Ca3CSe (Pm-3m)

Ca3CSe was modelled from Ca3CTe (Pm-3m; itself a randomly generated crystal) by replacing Te by Se.

Method
PBEsol: plane-wave DFT (GPAW), gave the structure
PET-OMat-S: machine-learned potential, relaxed for itself
rSCAN: meta-GGA DFT (VASP), relaxed for itself
PBEsol+D3(BJ): plane-wave DFT (VASP), relaxed for itself

Computing times, on virtual CPUs of a shared server
Method | k-points | One run
PBEsol (GPAW) | 6×6×6 | 60 s on 2 CPUs
PBEsol+D3(BJ) (VASP) | 6×6×6 | not given
rSCAN (VASP) | 6×6×6 | not given
PET-OMat-S | n/a | under 1 s on 1 CPU
One run is the wall time to compute the 5-atom cell from scratch, at fixed geometry with those k-points, plus any analysis of its bands, orbitals and charges, which differs between methods.

A machine-learned potential finds that this structure, once disturbed, distorts and gains at least 65 meV per atom. The formation energy's elemental references include diamond-cubic C.

Properties
Method | Formation energy (eV/atom) | Volume per atom (Å³) | Bulk modulus (GPa) | Highest TO phonon at Γ (cm⁻¹)
PBEsol | −0.569 | 23.40 | 50 | 386
PET-OMat-S | −0.581 | 24.25 | 49 | 374
rSCAN | n/a | 24.01 | n/a | 379
PBEsol+D3(BJ) | −0.636 | 22.34 | 51 | 403

It has no band gap in PBEsol.

Stability
At 0 K, PBEsol finds it unstable, with imaginary vibration at the zone centre (down to 38i cm⁻¹).

Structure
Cubic, Pm-3m (No. 221), with a = 4.891 Å
C 1a (0, 0, 0)
Ca 3d (0, 0, 1/2)
Se 1b (1/2, 1/2, 1/2)

Ca has 2 C at 2.45 and 4 Se at 3.46 Å.